Relaxed surfaces of NaTi2O4 (Pnma)

Miller indices refer to the conventional cell with roughly a = 9.3 Å, b = 3.0 Å, c = 10.8 Å. A slab's termination, or an adsorbate's site, needn't be the most stable one. Unless it was free, the lattice is the bulk crystal's, which may come from another functional.

A (100) slab (4 Na, 16 O and 8 Ti atoms, net moment 4 μB), relaxed in RPBE:
28
Lattice="2.9882 0 0 0 10.9449 0 0 0 24.131" pbc="T T F"
Na 2.241 1.727 7.568
O 0.747 3.629 8.001
O 0.747 10.938 8.168
O 2.241 6.156 8.788
Ti 2.241 9.904 9.001
Ti 2.241 4.261 9.054
O 0.747 8.591 9.35
Ti 0.747 6.717 10.022
O 2.241 2.383 10.088
O 0.747 4.757 10.422
O 2.241 10.761 10.687
Ti 0.747 1.276 10.795
O 2.241 7.15 11.493
Na 0.747 9.313 11.994
Na 2.241 3.841 12.137
O 0.747 1.678 12.638
Ti 2.241 6.748 13.336
O 0.747 5.289 13.444
O 2.241 10.23 13.709
O 0.747 7.855 14.043
Ti 2.241 1.245 14.109
O 2.241 3.119 14.781
Ti 0.747 4.432 15.13
Ti 0.747 9.733 15.077
O 0.747 0.683 15.343
O 2.241 5.466 15.963
O 2.241 9.101 16.13
Na 0.747 7.199 16.563

A (100) slab with H added as an adsorbate (1 H, 12 Na, 48 O and 24 Ti atoms, net moment 10.9 μB), relaxed in RPBE with the first 42 atoms held:
85
Lattice="8.9646 0 0 0 10.9449 0 0 0 24.131" pbc="T T F"
Na 2.241 1.727 6.318
Na 5.229 1.727 6.318
Na 8.218 1.727 6.318
O 0.747 3.629 6.751
O 3.735 3.629 6.751
O 6.723 3.629 6.751
O 0.747 10.938 6.918
O 3.735 10.938 6.918
O 6.723 10.938 6.918
O 2.241 6.156 7.538
O 5.229 6.156 7.538
O 8.218 6.156 7.538
Ti 2.241 4.261 7.804
Ti 5.229 4.261 7.804
Ti 8.218 4.261 7.804
Ti 2.241 9.904 7.751
Ti 5.229 9.904 7.751
Ti 8.218 9.904 7.751
O 0.747 8.591 8.1
O 3.735 8.591 8.1
O 6.723 8.591 8.1
O 2.241 2.383 8.838
O 5.229 2.383 8.838
O 8.218 2.383 8.838
Ti 0.747 6.717 8.772
Ti 3.735 6.717 8.772
Ti 6.723 6.717 8.772
O 0.747 4.757 9.172
O 3.735 4.757 9.172
O 6.723 4.757 9.172
O 2.241 10.761 9.437
O 5.229 10.761 9.437
O 8.218 10.761 9.437
Ti 0.747 1.276 9.545
Ti 3.735 1.276 9.545
Ti 6.723 1.276 9.545
O 2.241 7.15 10.243
O 5.229 7.15 10.243
O 8.218 7.15 10.243
Na 0.747 9.313 10.744
Na 3.735 9.313 10.744
Na 6.723 9.313 10.744
Na 5.229 3.846 10.862
Na 2.217 3.86 10.905
Na 8.242 3.86 10.905
O 0.747 1.678 11.383
O 3.728 1.679 11.382
O 6.731 1.679 11.382
O 0.747 5.325 12.091
O 3.788 5.307 12.136
O 6.67 5.307 12.136
Ti 2.172 6.706 12.122
Ti 8.287 6.706 12.122
Ti 5.229 6.795 12.066
O 5.229 10.24 12.44
O 2.236 10.258 12.46
O 8.223 10.258 12.46
Ti 5.229 1.238 12.838
O 0.747 7.899 12.767
O 3.748 7.862 12.771
O 6.711 7.862 12.771
Ti 2.245 1.3 12.877
Ti 8.214 1.3 12.877
O 5.229 3.113 13.476
O 2.25 3.176 13.491
O 8.209 3.176 13.491
Ti 3.787 4.466 13.81
Ti 6.672 4.466 13.81
Ti 3.727 9.741 13.813
Ti 6.732 9.741 13.813
Ti 0.747 9.781 13.801
O 0.747 0.723 14.085
O 3.742 0.701 14.076
O 6.716 0.701 14.076
Ti 0.747 4.424 14.139
O 2.243 5.653 14.42
O 8.216 5.653 14.42
O 5.229 5.456 14.748
O 2.243 9.128 14.865
O 5.229 9.118 14.863
O 8.216 9.128 14.865
Na 3.741 7.225 15.296
Na 6.717 7.225 15.296
Na 0.747 7.267 15.317
H 0.747 3.955 15.843

A (100) slab (12 Na, 48 O and 24 Ti atoms, net moment 11.9 μB), relaxed in RPBE with the first 42 atoms held:
84
Lattice="8.9646 0 0 0 10.9449 0 0 0 24.131" pbc="T T F"
Na 2.241 1.727 6.318
Na 5.229 1.727 6.318
Na 8.218 1.727 6.318
O 0.747 3.629 6.751
O 3.735 3.629 6.751
O 6.723 3.629 6.751
O 0.747 10.938 6.918
O 3.735 10.938 6.918
O 6.723 10.938 6.918
O 2.241 6.156 7.538
O 5.229 6.156 7.538
O 8.218 6.156 7.538
Ti 2.241 4.261 7.804
Ti 5.229 4.261 7.804
Ti 8.218 4.261 7.804
Ti 2.241 9.904 7.751
Ti 5.229 9.904 7.751
Ti 8.218 9.904 7.751
O 0.747 8.591 8.1
O 3.735 8.591 8.1
O 6.723 8.591 8.1
O 2.241 2.383 8.838
O 5.229 2.383 8.838
O 8.218 2.383 8.838
Ti 0.747 6.717 8.772
Ti 3.735 6.717 8.772
Ti 6.723 6.717 8.772
O 0.747 4.757 9.172
O 3.735 4.757 9.172
O 6.723 4.757 9.172
O 2.241 10.761 9.437
O 5.229 10.761 9.437
O 8.218 10.761 9.437
Ti 0.747 1.276 9.545
Ti 3.735 1.276 9.545
Ti 6.723 1.276 9.545
O 2.241 7.15 10.243
O 5.229 7.15 10.243
O 8.218 7.15 10.243
Na 0.747 9.313 10.744
Na 3.735 9.313 10.744
Na 6.723 9.313 10.744
Na 2.24 3.838 10.892
Na 5.229 3.845 10.878
Na 8.219 3.838 10.892
O 0.747 1.67 11.387
O 3.732 1.676 11.39
O 6.727 1.676 11.39
Ti 2.243 6.747 12.089
Ti 8.216 6.747 12.089
Ti 5.229 6.752 12.08
O 0.747 5.291 12.188
O 3.746 5.287 12.201
O 6.712 5.287 12.201
O 2.242 10.23 12.463
O 5.229 10.218 12.459
O 8.217 10.23 12.463
Ti 5.229 1.223 12.838
O 0.747 7.854 12.788
O 3.736 7.852 12.799
O 6.722 7.852 12.799
Ti 2.257 1.253 12.873
Ti 8.202 1.253 12.873
O 2.229 3.132 13.523
O 5.229 3.089 13.548
O 8.23 3.132 13.522
Ti 0.747 9.744 13.82
Ti 3.731 9.725 13.834
Ti 6.728 9.725 13.834
Ti 3.778 4.419 13.88
Ti 6.681 4.419 13.88
Ti 0.747 4.456 13.885
O 0.747 0.694 14.088
O 3.732 0.677 14.097
O 6.727 0.677 14.097
O 2.225 5.472 14.683
O 8.233 5.472 14.683
O 5.229 5.444 14.78
O 2.24 9.101 14.884
O 5.229 9.097 14.884
O 8.219 9.101 14.884
Na 0.747 7.22 15.307
Na 3.731 7.19 15.318
Na 6.727 7.19 15.318
